Relaxed crystal structures

ZnSnP2 (I-42d), no spin, relaxed in r2SCAN:
{"group": "I-42d", "cell": {"a": 5.65, "c": 11.325}, "sites": [["Zn", "4a", 0, 0, 0], ["Sn", "4b", 0, 0, 0.5], ["P", "8d", 0.2283, 0.25, 0.125]]}

Ca2BeN2 (P21/c), relaxed in r2SCAN:
{"group": "P2_1/c", "cell": {"a": 3.762, "b": 12.724, "c": 6.248, "beta": 107.85}, "sites": [["Ca", "4e", 0.519, 0.1657, 0.8793], ["Ca", "4e", 0.8982, 0.1118, 0.4141], ["Be", "4e", 0.1563, 0.0578, 0.0894], ["N", "4e", 0.2973, 0.1727, 0.2039], ["N", "4e", 0.9704, -0.0394, 0.1971]]}

BeGeN2 (Pca21), relaxed in r2SCAN:
{"group": "Pca2_1", "cell": {"a": 5.133, "b": 5.977, "c": 4.849}, "sites": [["Be", "4a", 0.0933, 0.8944, 0], ["Ge", "4a", 0.067, 0.3513, -0.0119], ["N", "4a", 0.0948, 0.891, 0.3615], ["N", "4a", 0.0817, 0.3721, 0.376]]}

KBe4P3 (P4/mmm), relaxed in r2SCAN:
{"group": "P4/mmm", "cell": {"a": 3.633, "c": 9.52}, "sites": [["K", "1a", 0, 0, 0], ["Be", "4i", 0, 0.5, 0.3522], ["P", "1b", 0, 0, 0.5], ["P", "2h", 0.5, 0.5, 0.2306]]}
